Relaxed structures: Pm-3m CsHgF3(100) on Pm-3m SrTiO3(100)

4 cells of CsHgF3(100) on 5 of SrTiO3(100), with [001] along [012]; the film is strained by −4.6% and −4.6% in the plane and +4.8% along its normal. The learned potential PET-MAD placed the film on the substrate, for up to three pairs of terminations. DFT then relaxed up to 6 Å on each side of the interface, with the rest of the substrate held and the rest of the film rigid, and the same atoms of each slab alone.

The interface (20 Cs, 60 F, 20 Hg, 75 O, 25 Sr and 25 Ti atoms), relaxed in r2SCAN+rVV10:
225
Lattice="3.902 7.804 0 -7.804 3.902 0 0 0 56" pbc="T T F"
O -5.815 3.937 7.349
O -1.913 3.937 7.349
O -5.815 7.839 7.349
O -1.913 7.839 7.349
O 1.989 7.839 7.349
Ti -2.012 1.904 7.443
O -3.856 1.98 7.355
O 0.046 1.979 7.355
Ti -5.914 5.806 7.443
Ti -2.012 5.806 7.443
Ti 1.89 5.806 7.443
O -3.856 5.881 7.355
O 0.046 5.881 7.355
Ti -2.012 9.708 7.443
O -3.856 9.783 7.355
Sr -3.937 3.886 9.183
Sr -0.035 3.886 9.183
Sr -3.937 7.787 9.183
Sr -0.035 7.787 9.183
Sr 3.867 7.787 9.183
O -1.932 1.957 9.283
O -5.834 5.859 9.283
O -1.932 5.859 9.283
O 1.97 5.859 9.283
O -1.932 9.761 9.283
O -3.88 1.952 11.233
O 0.022 1.952 11.233
O -5.825 3.902 11.234
O -1.923 3.902 11.234
O -3.88 5.854 11.233
O 0.022 5.854 11.233
O -5.825 7.804 11.234
O -1.923 7.804 11.234
O 1.979 7.804 11.234
O -3.88 9.756 11.233
Ti -1.994 1.948 11.251
Ti -5.896 5.85 11.251
Ti -1.994 5.85 11.251
Ti 1.908 5.85 11.251
Ti -1.994 9.752 11.251
Sr 0 0 13.173
O -1.951 1.951 13.173
Sr -3.902 3.902 13.173
Sr 0 3.902 13.173
O -5.853 5.853 13.173
O -1.951 5.853 13.173
O 1.951 5.853 13.173
Sr -3.902 7.804 13.173
Sr 0 7.804 13.173
O -1.951 9.755 13.173
O -3.902 1.951 15.124
Ti -1.951 1.951 15.124
O 0 1.951 15.124
O -5.853 3.902 15.124
O -1.951 3.902 15.124
O 1.951 3.902 15.124
Ti -5.853 5.853 15.124
O -3.902 5.853 15.124
Ti -1.951 5.853 15.124
O 0 5.853 15.124
Ti 1.951 5.853 15.124
O -1.951 7.804 15.124
O 1.951 7.804 15.124
O -3.902 9.755 15.124
Ti -1.951 9.755 15.124
Sr 0 0 17.075
O -1.951 1.951 17.075
Sr -3.902 3.902 17.075
Sr 0 3.902 17.075
O -5.853 5.853 17.075
O -1.951 5.853 17.075
O 1.951 5.853 17.075
Sr -3.902 7.804 17.075
Sr 0 7.804 17.075
O -1.951 9.755 17.075
O -3.902 1.951 19.026
Ti -1.951 1.951 19.026
O 0 1.951 19.026
O -5.853 3.902 19.026
O -1.951 3.902 19.026
O 1.951 3.902 19.026
Ti -5.853 5.853 19.026
O -3.902 5.853 19.026
Ti -1.951 5.853 19.026
O 0 5.853 19.026
Ti 1.951 5.853 19.026
O -1.951 7.804 19.026
O 1.951 7.804 19.026
O -3.902 9.755 19.026
Ti -1.951 9.755 19.026
O -1.95 5.858 20.907
Sr -3.867 7.81 20.948
O -1.947 1.9 20.989
Sr -3.875 3.891 20.954
Sr -0.022 3.939 20.954
O -5.873 5.816 20.99
O 1.948 5.874 20.987
Sr -0.027 7.816 20.97
O -1.94 9.8 20.969
Sr -3.908 11.683 20.972
O -1.94 3.908 22.806
O -1.964 7.815 22.801
Ti -5.847 5.815 22.867
O -3.921 5.836 22.871
O 0.02 5.854 22.87
Ti 1.945 5.894 22.943
O -3.938 9.744 22.874
O 0.03 1.925 22.957
Ti -1.935 1.984 22.96
O -5.859 3.886 23.001
Ti -1.926 5.889 22.962
O -5.868 7.763 22.952
Ti -1.987 9.747 22.991
O 0.001 9.749 23.015
O 1.952 7.808 23.061
Sr -3.788 3.894 24.728
Sr 0.028 3.957 24.711
Sr -3.975 7.739 24.66
O -1.938 5.9 24.761
O -1.825 2.205 24.859
O 1.914 5.743 24.93
Sr -0.028 7.903 24.918
O -2.146 9.574 24.867
Sr -0.088 0.078 24.985
O -5.73 5.791 25.045
F -4.128 2.233 26.702
F 1.751 8.084 26.683
F -3.001 4.522 27.035
Hg -5.279 5.401 27.044
Hg -1.776 2.581 27.12
Hg 1.611 5.89 27.108
F -4.447 7.72 27.098
Hg -2.308 8.958 27.111
F -3.848 10.476 27.085
F 0.19 1.468 27.18
F 0.049 4.25 27.182
F -0.858 7.348 27.241
F -5.025 4.827 29.119
Cs -1.918 5.704 29.322
F 1.159 6.438 29.322
F -1.247 2.722 29.459
F -2.875 8.704 29.469
Cs 1.821 3.654 29.642
Cs 3.835 7.695 29.604
Cs -0.03 9.437 29.584
Hg -1.033 2.721 31.816
F -2.984 3.697 31.816
Hg -4.935 4.672 31.816
F -0.058 4.672 31.816
F -6.886 5.648 31.816
F -3.96 6.623 31.816
Hg 0.918 6.623 31.816
F -1.033 7.599 31.816
Hg -2.984 8.574 31.816
F 1.893 8.574 31.816
F -4.935 9.55 31.816
F -2.009 10.525 31.816
F -1.033 2.721 34.211
F -4.935 4.672 34.211
Cs -2.009 5.648 34.211
F 0.918 6.623 34.211
Cs -5.911 7.599 34.211
F -2.984 8.574 34.211
Cs -0.058 9.55 34.211
Cs -3.96 11.501 34.211
Hg -1.033 2.721 36.606
F -2.984 3.697 36.606
Hg -4.935 4.672 36.606
F -0.058 4.672 36.606
F -6.886 5.648 36.606
F -3.96 6.623 36.606
Hg 0.918 6.623 36.606
F -1.033 7.599 36.606
Hg -2.984 8.574 36.606
F 1.893 8.574 36.606
F -4.935 9.55 36.606
F -2.009 10.525 36.606
F -1.033 2.721 39.001
F -4.935 4.672 39.001
Cs -2.009 5.648 39.001
F 0.918 6.623 39.001
Cs -5.911 7.599 39.001
F -2.984 8.574 39.001
Cs -0.058 9.55 39.001
Cs -3.96 11.501 39.001
Hg -1.033 2.721 41.396
F -2.984 3.697 41.396
Hg -4.935 4.672 41.396
F -0.058 4.672 41.396
F -6.886 5.648 41.396
F -3.96 6.623 41.396
Hg 0.918 6.623 41.396
F -1.033 7.599 41.396
Hg -2.984 8.574 41.396
F 1.893 8.574 41.396
F -4.935 9.55 41.396
F -2.009 10.525 41.396
F -1.035 2.722 43.79
F -4.937 4.673 43.79
Cs -2.012 5.648 43.768
F 0.916 6.624 43.79
Cs -5.914 7.599 43.768
F -2.986 8.575 43.79
Cs -0.061 9.549 43.768
Cs -3.963 11.501 43.768
Hg -1.031 2.73 46.188
F -2.998 3.678 46.155
Hg -4.933 4.681 46.188
F -0.071 4.687 46.158
F -6.9 5.629 46.155
F -3.972 6.638 46.158
Hg 0.92 6.632 46.188
F -1.047 7.58 46.155
Hg -2.982 8.583 46.188
F 1.881 8.589 46.158
F -4.949 9.531 46.155
F -2.021 10.54 46.158
Cs -2.014 5.654 48.432
Cs -5.915 7.605 48.432
Cs -0.062 9.556 48.432
Cs -3.965 11.507 48.432
F -1.038 2.73 48.548
F -4.94 4.681 48.548
F 0.913 6.632 48.548
F -2.989 8.583 48.548

The strained slab of Pm-3m CsHgF3(100) alone (20 Cs, 60 F and 20 Hg atoms), relaxed in r2SCAN+rVV10:
100
Lattice="3.902 7.804 0 -7.804 3.902 0 0 0 35.84" pbc="T T F"
F -1.346 0.772 7.134
F -6.363 6.073 7.132
F -3.298 6.622 7.133
F -0.51 8.026 7.122
Hg -0.947 2.75 7.235
Hg -4.86 4.727 7.236
Hg 0.993 6.681 7.236
Hg -2.899 8.6 7.235
F -3.312 3.424 7.273
F -0.491 4.722 7.269
F 2.544 5.383 7.285
F -2.442 10.571 7.269
F -1.008 2.713 9.659
F -4.928 4.709 9.659
Cs -1.992 5.648 9.719
F 0.922 6.663 9.659
Cs -5.9 7.625 9.72
F -2.957 8.565 9.658
Cs -0.047 9.576 9.717
Cs -3.943 11.499 9.716
Hg -1.024 2.73 12.051
F -2.975 3.706 12.051
Hg -4.926 4.681 12.051
F -0.048 4.681 12.051
F -6.877 5.657 12.051
F -3.951 6.632 12.051
Hg 0.927 6.632 12.051
F -1.024 7.608 12.051
Hg -2.975 8.583 12.051
F 1.902 8.583 12.051
F -4.926 9.559 12.051
F -1.999 10.534 12.051
F -1.024 2.73 14.446
F -4.926 4.681 14.446
Cs -2 5.657 14.446
F 0.927 6.632 14.446
Cs -5.902 7.608 14.446
F -2.975 8.583 14.446
Cs -0.048 9.559 14.446
Cs -3.95 11.51 14.446
Hg -1.024 2.73 16.841
F -2.975 3.706 16.841
Hg -4.926 4.681 16.841
F -0.048 4.681 16.841
F -6.877 5.657 16.841
F -3.951 6.632 16.841
Hg 0.927 6.632 16.841
F -1.024 7.608 16.841
Hg -2.975 8.583 16.841
F 1.902 8.583 16.841
F -4.926 9.559 16.841
F -1.999 10.534 16.841
F -1.024 2.73 19.236
F -4.926 4.681 19.236
Cs -2 5.657 19.236
F 0.927 6.632 19.236
Cs -5.902 7.608 19.236
F -2.975 8.583 19.236
Cs -0.048 9.559 19.236
Cs -3.95 11.51 19.236
Hg -1.024 2.73 21.631
F -2.975 3.706 21.631
Hg -4.926 4.681 21.631
F -0.048 4.681 21.631
F -6.877 5.657 21.631
F -3.951 6.632 21.631
Hg 0.927 6.632 21.631
F -1.024 7.608 21.631
Hg -2.975 8.583 21.631
F 1.902 8.583 21.631
F -4.926 9.559 21.631
F -1.999 10.534 21.631
F -1.025 2.731 24.024
F -4.927 4.682 24.024
Cs -2.003 5.657 24.003
F 0.926 6.633 24.024
Cs -5.905 7.608 24.003
F -2.976 8.584 24.024
Cs -0.052 9.559 24.003
Cs -3.954 11.509 24.003
Hg -1.022 2.739 26.423
F -2.989 3.687 26.39
Hg -4.923 4.69 26.423
F -0.061 4.696 26.392
F -6.891 5.638 26.39
F -3.963 6.647 26.392
Hg 0.929 6.641 26.423
F -1.038 7.589 26.39
Hg -2.972 8.592 26.423
F 1.89 8.598 26.392
F -4.94 9.54 26.39
F -2.012 10.549 26.392
Cs -2.004 5.663 28.666
Cs -5.906 7.614 28.666
Cs -0.053 9.565 28.666
Cs -3.955 11.516 28.666
F -1.029 2.739 28.783
F -4.931 4.69 28.783
F 0.922 6.641 28.783
F -2.98 8.592 28.783

The interface (20 Cs, 60 F, 20 Hg, 75 O, 25 Sr and 25 Ti atoms), relaxed in r2SCAN+rVV10:
225
Lattice="3.902 7.804 0 -7.804 3.902 0 0 0 56" pbc="T T F"
O -1.954 1.948 7.212
O -5.856 5.85 7.212
O -1.954 5.85 7.212
O 1.948 5.85 7.212
O -1.954 9.752 7.212
Sr -7.8 3.904 7.421
Sr -3.898 3.904 7.421
Sr 0.004 3.904 7.421
Sr -3.898 7.806 7.421
Sr 0.004 7.806 7.421
Ti -1.95 1.952 9.113
Ti -5.852 5.854 9.113
Ti -1.95 5.854 9.113
Ti 1.952 5.854 9.113
Ti -1.95 9.756 9.113
O -0.001 1.949 9.158
O -5.854 3.9 9.157
O -1.952 3.9 9.157
O 1.95 3.9 9.157
O -3.903 5.851 9.158
O -0.001 5.851 9.158
O -1.952 7.802 9.157
O 1.95 7.802 9.157
O -3.903 9.753 9.158
O -0.001 9.753 9.158
O -1.952 1.949 11.124
O -5.854 5.851 11.124
O -1.952 5.851 11.124
O 1.95 5.851 11.124
O -1.952 9.753 11.124
Sr -7.802 3.903 11.166
Sr -3.9 3.903 11.166
Sr 0.002 3.903 11.166
Sr -3.9 7.805 11.166
Sr 0.002 7.805 11.166
O -3.902 1.951 13.059
Ti -1.951 1.951 13.059
O 0 1.951 13.059
O -5.853 3.902 13.059
O -1.951 3.902 13.059
O 1.951 3.902 13.059
Ti -5.853 5.853 13.059
O -3.902 5.853 13.059
Ti -1.951 5.853 13.059
O 0 5.853 13.059
Ti 1.951 5.853 13.059
O -1.951 7.804 13.059
O 1.951 7.804 13.059
O -3.902 9.755 13.059
Ti -1.951 9.755 13.059
Sr 0 0 15.01
O -1.951 1.951 15.01
Sr -3.902 3.902 15.01
Sr 0 3.902 15.01
O -5.853 5.853 15.01
O -1.951 5.853 15.01
O 1.951 5.853 15.01
Sr -3.902 7.804 15.01
Sr 0 7.804 15.01
O -1.951 9.755 15.01
O -3.902 1.951 16.961
Ti -1.951 1.951 16.961
O 0 1.951 16.961
O -5.853 3.902 16.961
O -1.951 3.902 16.961
O 1.951 3.902 16.961
Ti -5.853 5.853 16.961
O -3.902 5.853 16.961
Ti -1.951 5.853 16.961
O 0 5.853 16.961
Ti 1.951 5.853 16.961
O -1.951 7.804 16.961
O 1.951 7.804 16.961
O -3.902 9.755 16.961
Ti -1.951 9.755 16.961
Sr 0 0 18.912
O -1.951 1.951 18.912
Sr -3.902 3.902 18.912
Sr 0 3.902 18.912
O -5.853 5.853 18.912
O -1.951 5.853 18.912
O 1.951 5.853 18.912
Sr -3.902 7.804 18.912
Sr 0 7.804 18.912
O -1.951 9.755 18.912
O 0.001 1.948 20.821
Ti -5.854 5.86 20.845
Ti 1.932 5.853 20.846
O -5.841 7.807 20.818
O -1.947 7.815 20.784
O -3.885 9.768 20.847
Ti -1.953 1.939 20.853
O -3.893 1.959 20.882
O -5.848 3.902 20.926
O -1.944 3.912 20.888
O -3.916 5.849 20.864
Ti -1.962 5.859 20.865
O 0.014 5.852 20.864
O 1.951 7.8 20.856
Ti -1.974 9.736 20.858
Sr -0.007 0.015 22.841
O -1.878 1.925 22.814
Sr -3.916 3.856 22.812
Sr -0.008 3.878 22.803
O 2.027 5.796 22.797
O -5.938 5.968 22.823
O -1.951 6.003 22.764
Sr -3.91 7.841 22.843
Sr -0.067 7.836 22.855
O -1.953 9.608 22.862
O -5.851 3.903 24.534
O -1.909 3.901 24.531
O -0.013 5.805 24.461
O -3.853 5.857 24.48
O 1.913 7.806 24.59
Ti -1.928 1.873 24.724
Ti -1.981 5.716 24.674
Ti -5.76 5.95 24.696
Ti 1.789 5.91 24.669
O -3.818 2.105 24.827
O -5.779 7.814 24.833
O -3.908 9.745 24.806
Ti -2.093 9.895 24.779
O 0.056 1.906 24.888
O -1.745 7.794 24.99
Hg -3.716 3.598 26.599
F -5.173 5.42 26.631
F 1.303 6.118 26.64
F -2.128 5.417 26.662
F -1.836 10.062 26.738
F -1.967 1.944 26.761
Hg -1 7.628 26.909
Hg 0.324 1.256 27.128
Hg -4.903 8.678 27.183
F 1.092 3.302 27.588
F 3.556 7.138 27.699
F -3.173 7.854 27.966
F -3.536 3.416 28.905
F -0.803 7.328 28.969
Cs -0.624 4.403 29.343
Cs 1.695 8.257 29.529
F 0.526 1.357 29.582
F 2.407 5.208 29.605
Cs -4.526 6.114 29.582
Cs -2.377 10.122 29.606
Hg 0.514 1.364 31.881
F -1.437 2.339 31.881
Hg -3.388 3.315 31.881
F 1.49 3.315 31.881
F -5.339 4.29 31.881
F -2.413 5.266 31.881
Hg 2.465 5.266 31.881
F 0.514 6.241 31.881
Hg -1.437 7.217 31.881
F 3.441 7.217 31.881
F -3.388 8.192 31.881
F -0.461 9.168 31.881
F 0.514 1.364 34.276
F -3.388 3.315 34.276
Cs -0.462 4.29 34.276
F 2.465 5.266 34.276
Cs -4.364 6.241 34.276
F -1.437 7.217 34.276
Cs 1.49 8.192 34.276
Cs -2.413 10.143 34.276
Hg 0.514 1.364 36.671
F -1.437 2.339 36.671
Hg -3.388 3.315 36.671
F 1.49 3.315 36.671
F -5.339 4.29 36.671
F -2.413 5.266 36.671
Hg 2.465 5.266 36.671
F 0.514 6.241 36.671
Hg -1.437 7.217 36.671
F 3.441 7.217 36.671
F -3.388 8.192 36.671
F -0.461 9.168 36.671
F 0.514 1.364 39.066
F -3.388 3.315 39.066
Cs -0.462 4.29 39.066
F 2.465 5.266 39.066
Cs -4.364 6.241 39.066
F -1.437 7.217 39.066
Cs 1.49 8.192 39.066
Cs -2.413 10.143 39.066
Hg 0.514 1.364 41.461
F -1.437 2.339 41.461
Hg -3.388 3.315 41.461
F 1.49 3.315 41.461
F -5.339 4.29 41.461
F -2.413 5.266 41.461
Hg 2.465 5.266 41.461
F 0.514 6.241 41.461
Hg -1.437 7.217 41.461
F 3.441 7.217 41.461
F -3.388 8.192 41.461
F -0.461 9.168 41.461
Cs -0.465 4.29 43.833
Cs -4.367 6.241 43.833
Cs 1.486 8.192 43.833
Cs -2.416 10.143 43.833
F 0.513 1.364 43.854
F -3.389 3.315 43.854
F 2.464 5.266 43.854
F -1.438 7.217 43.854
F -1.451 2.32 46.22
F 1.477 3.329 46.222
F -5.353 4.271 46.22
F -2.425 5.28 46.222
F 0.5 6.222 46.22
F 3.428 7.231 46.222
F -3.402 8.173 46.22
F -0.474 9.182 46.222
Hg 0.517 1.373 46.253
Hg -3.386 3.324 46.253
Hg 2.467 5.274 46.253
Hg -1.435 7.226 46.253
Cs -0.466 4.296 48.496
Cs -4.368 6.247 48.496
Cs 1.485 8.198 48.496
Cs -2.417 10.149 48.496
F 0.509 1.372 48.613
F -3.393 3.323 48.613
F 2.46 5.274 48.613
F -1.442 7.225 48.613

The interface (20 Cs, 60 F, 20 Hg, 75 O, 25 Sr and 25 Ti atoms), relaxed in r2SCAN+rVV10:
225
Lattice="3.902 7.804 0 -7.804 3.902 0 0 0 56" pbc="T T F"
O -1.954 1.948 6.869
O -5.856 5.85 6.869
O -1.954 5.85 6.869
O 1.948 5.85 6.869
O -1.954 9.752 6.869
Sr -7.8 3.904 7.078
Sr -3.898 3.904 7.078
Sr 0.004 3.904 7.078
Sr -3.898 7.806 7.078
Sr 0.004 7.806 7.078
O -0.001 1.949 8.815
Ti -1.95 1.952 8.77
O -5.854 3.9 8.814
O -1.952 3.9 8.814
O 1.95 3.9 8.814
Ti -5.852 5.854 8.77
O -3.903 5.851 8.815
Ti -1.95 5.854 8.77
O -0.001 5.851 8.815
Ti 1.952 5.854 8.77
O -1.952 7.802 8.814
O 1.95 7.802 8.814
O -3.903 9.753 8.815
Ti -1.95 9.756 8.77
O -0.001 9.753 8.815
O -1.952 1.949 10.781
Sr -7.802 3.903 10.823
Sr -3.9 3.903 10.823
Sr 0.002 3.903 10.823
O -5.854 5.851 10.781
O -1.952 5.851 10.781
O 1.95 5.851 10.781
Sr -3.9 7.805 10.823
Sr 0.002 7.805 10.823
O -1.952 9.753 10.781
O -3.902 1.951 12.716
Ti -1.951 1.951 12.716
O 0 1.951 12.716
O -5.853 3.902 12.716
O -1.951 3.902 12.716
O 1.951 3.902 12.716
Ti -5.853 5.853 12.716
O -3.902 5.853 12.716
Ti -1.951 5.853 12.716
O 0 5.853 12.716
Ti 1.951 5.853 12.716
O -1.951 7.804 12.716
O 1.951 7.804 12.716
O -3.902 9.755 12.716
Ti -1.951 9.755 12.716
Sr 0 0 14.667
O -1.951 1.951 14.667
Sr -3.902 3.902 14.667
Sr 0 3.902 14.667
O -5.853 5.853 14.667
O -1.951 5.853 14.667
O 1.951 5.853 14.667
Sr -3.902 7.804 14.667
Sr 0 7.804 14.667
O -1.951 9.755 14.667
O -3.902 1.951 16.618
Ti -1.951 1.951 16.618
O 0 1.951 16.618
O -5.853 3.902 16.618
O -1.951 3.902 16.618
O 1.951 3.902 16.618
Ti -5.853 5.853 16.618
O -3.902 5.853 16.618
Ti -1.951 5.853 16.618
O 0 5.853 16.618
Ti 1.951 5.853 16.618
O -1.951 7.804 16.618
O 1.951 7.804 16.618
O -3.902 9.755 16.618
Ti -1.951 9.755 16.618
Sr 0 0 18.569
O -1.951 1.951 18.569
Sr -3.902 3.902 18.569
Sr 0 3.902 18.569
O -5.853 5.853 18.569
O -1.951 5.853 18.569
O 1.951 5.853 18.569
Sr -3.902 7.804 18.569
Sr 0 7.804 18.569
O -1.951 9.755 18.569
O 1.962 7.798 20.449
O -0.003 1.945 20.538
Ti -1.974 1.967 20.469
O -5.852 3.89 20.523
O -1.945 3.88 20.53
O -3.893 5.843 20.52
O 0.023 5.842 20.535
Ti 1.944 5.883 20.471
O -5.841 7.809 20.544
O -1.935 7.797 20.529
O -3.887 9.742 20.482
O -0.002 9.744 20.498
Ti -1.968 9.778 20.472
Ti -5.866 5.884 20.561
Ti -1.969 5.867 20.556
O -1.995 1.835 22.447
Sr -7.767 3.971 22.533
O -5.826 5.833 22.489
O -1.935 5.832 22.485
O 2.043 5.959 22.451
Sr -0.076 7.778 22.536
O -1.963 9.745 22.47
Sr -0.026 3.934 22.57
Sr -3.932 3.994 22.573
Sr -3.906 7.767 22.569
Ti -2.042 1.962 24.239
Ti 1.953 5.937 24.25
O -5.812 7.82 24.348
Ti -1.995 9.811 24.277
O 0.019 1.948 24.362
O -1.946 3.805 24.357
O -5.828 3.853 24.442
O -3.855 5.829 24.421
O 0.091 5.83 24.354
O -1.922 7.757 24.434
O 0.002 9.713 24.445
Ti -1.997 5.888 24.492
Ti -5.938 5.971 24.495
O 2.017 7.79 24.547
O -3.858 9.69 24.479
F -1.879 5.631 26.425
F -5.879 6.043 26.444
Cs -4.225 3.824 27.089
Cs -3.405 7.929 27.162
Cs -0.799 1.564 27.344
Cs 0.787 5.96 27.451
F 0.021 8.76 27.731
F -4.101 10.596 27.757
F -0.159 3.574 29.332
F -3.652 6.221 29.594
F -6.307 4.673 29.677
Hg -5.865 6.722 29.892
F -5.36 8.777 29.916
Hg -0.011 8.769 29.905
Hg -3.907 10.656 29.929
F -3.173 3.157 29.974
Hg -1.904 4.867 29.952
F -0.565 6.522 30.042
F 2.157 8.132 30.083
F -2.155 9.341 30.145
F 0.004 8.749 32.242
Cs -0.984 1.948 32.326
Cs -4.9 3.827 32.298
F -1.932 4.827 32.309
F -5.888 6.747 32.272
Cs -2.949 7.705 32.323
F -3.89 10.712 32.252
Cs 1.026 5.841 32.368
F -2.924 2.882 34.66
F 0.002 3.858 34.66
F -6.826 4.833 34.66
Hg -1.949 4.833 34.66
F -3.9 5.809 34.66
Hg -5.851 6.784 34.66
F -0.973 6.784 34.66
F 1.953 7.76 34.66
F -4.875 8.735 34.66
Hg 0.002 8.735 34.66
F -1.949 9.711 34.66
Hg -3.9 10.686 34.66
Cs -0.973 1.907 37.055
Cs -4.875 3.858 37.055
F -1.949 4.833 37.055
Cs 0.978 5.809 37.055
F -5.851 6.784 37.055
Cs -2.924 7.76 37.055
F 0.002 8.735 37.055
F -3.9 10.686 37.055
F -2.924 2.882 39.45
F 0.002 3.858 39.45
F -6.826 4.833 39.45
Hg -1.949 4.833 39.45
F -3.9 5.809 39.45
Hg -5.851 6.784 39.45
F -0.973 6.784 39.45
F 1.953 7.76 39.45
F -4.875 8.735 39.45
Hg 0.002 8.735 39.45
F -1.949 9.711 39.45
Hg -3.9 10.686 39.45
Cs -0.973 1.907 41.845
Cs -4.875 3.858 41.845
F -1.949 4.833 41.845
Cs 0.978 5.809 41.845
F -5.851 6.784 41.845
Cs -2.924 7.76 41.845
F 0.002 8.735 41.845
F -3.9 10.686 41.845
F -2.924 2.882 44.24
F 0.002 3.858 44.24
F -6.826 4.833 44.24
Hg -1.949 4.833 44.24
F -3.9 5.809 44.24
Hg -5.851 6.784 44.24
F -0.973 6.784 44.24
F 1.953 7.76 44.24
F -4.875 8.735 44.24
Hg 0.002 8.735 44.24
F -1.949 9.711 44.24
Hg -3.9 10.686 44.24
Cs -0.977 1.905 46.645
Cs -4.879 3.856 46.645
F -1.954 4.832 46.621
Cs 0.974 5.807 46.645
F -5.856 6.783 46.621
Cs -2.928 7.758 46.645
F -0.003 8.734 46.621
F -3.905 10.685 46.621
F -2.925 2.88 49.015
F 0 3.858 49
F -6.827 4.831 49.015
Hg -1.952 4.834 49.021
F -3.902 5.809 49
Hg -5.854 6.785 49.021
F -0.974 6.782 49.015
F 1.951 7.76 49
F -4.876 8.733 49.015
Hg -0.001 8.736 49.021
F -1.951 9.711 49
Hg -3.903 10.687 49.021

The strained slab of Pm-3m CsHgF3(100) alone (20 Cs, 60 F and 20 Hg atoms), relaxed in r2SCAN+rVV10:
100
Lattice="3.902 7.804 0 -7.804 3.902 0 0 0 34.56" pbc="T T F"
Cs -0.96 1.915 6.55
Cs -2.909 7.771 6.548
Cs -4.866 3.875 6.558
F -1.938 4.841 6.572
Cs 0.985 5.82 6.557
F -5.84 6.8 6.573
F 0.012 8.751 6.573
F -3.888 10.696 6.573
F -3.373 3.123 8.922
F -0.215 3.416 8.91
F -6.371 4.622 8.919
Hg -1.939 4.843 8.901
F 2.481 5.074 8.92
F -3.664 6.272 8.905
F -0.518 6.573 8.916
Hg -5.84 6.799 8.902
F 2.187 8.222 8.91
Hg 0.011 8.749 8.901
F -2.167 9.268 8.912
Hg -3.89 10.697 8.902
F -1.94 4.842 11.274
F -5.841 6.796 11.274
F 0.011 8.746 11.274
F -3.891 10.695 11.275
Cs -0.964 1.917 11.356
Cs -4.868 3.869 11.363
Cs 0.984 5.821 11.361
Cs -2.915 7.768 11.356
F -2.914 2.892 13.68
F 0.012 3.867 13.68
F -6.816 4.843 13.68
Hg -1.939 4.843 13.68
F -3.89 5.818 13.68
Hg -5.841 6.794 13.68
F -0.963 6.794 13.68
F 1.963 7.769 13.68
F -4.865 8.745 13.68
Hg 0.012 8.745 13.68
F -1.939 9.72 13.68
Hg -3.89 10.696 13.68
Cs -0.963 1.916 16.075
Cs -4.865 3.867 16.075
F -1.939 4.843 16.075
Cs 0.988 5.818 16.075
F -5.841 6.794 16.075
Cs -2.914 7.769 16.075
F 0.012 8.745 16.075
F -3.89 10.696 16.075
F -2.914 2.892 18.47
F 0.012 3.867 18.47
F -6.816 4.843 18.47
Hg -1.939 4.843 18.47
F -3.89 5.818 18.47
Hg -5.841 6.794 18.47
F -0.963 6.794 18.47
F 1.963 7.769 18.47
F -4.865 8.745 18.47
Hg 0.012 8.745 18.47
F -1.939 9.72 18.47
Hg -3.89 10.696 18.47
Cs -0.963 1.916 20.865
Cs -4.865 3.867 20.865
F -1.939 4.843 20.865
Cs 0.988 5.818 20.865
F -5.841 6.794 20.865
Cs -2.914 7.769 20.865
F 0.012 8.745 20.865
F -3.89 10.696 20.865
F -2.914 2.892 23.26
F 0.012 3.867 23.26
F -6.816 4.843 23.26
Hg -1.939 4.843 23.26
F -3.89 5.818 23.26
Hg -5.841 6.794 23.26
F -0.963 6.794 23.26
F 1.963 7.769 23.26
F -4.865 8.745 23.26
Hg 0.012 8.745 23.26
F -1.939 9.72 23.26
Hg -3.89 10.696 23.26
F -1.944 4.841 25.64
F -5.846 6.792 25.64
F 0.007 8.743 25.64
F -3.895 10.694 25.64
Cs -0.968 1.914 25.665
Cs -4.87 3.865 25.665
Cs 0.983 5.816 25.665
Cs -2.919 7.767 25.665
F -2.915 2.89 28.035
F 0.01 3.867 28.02
F -6.817 4.841 28.035
Hg -1.942 4.843 28.041
F -3.892 5.818 28.02
Hg -5.844 6.794 28.041
F -0.964 6.792 28.035
F 1.961 7.769 28.02
F -4.866 8.743 28.035
Hg 0.009 8.745 28.041
F -1.941 9.72 28.02
Hg -3.893 10.696 28.041
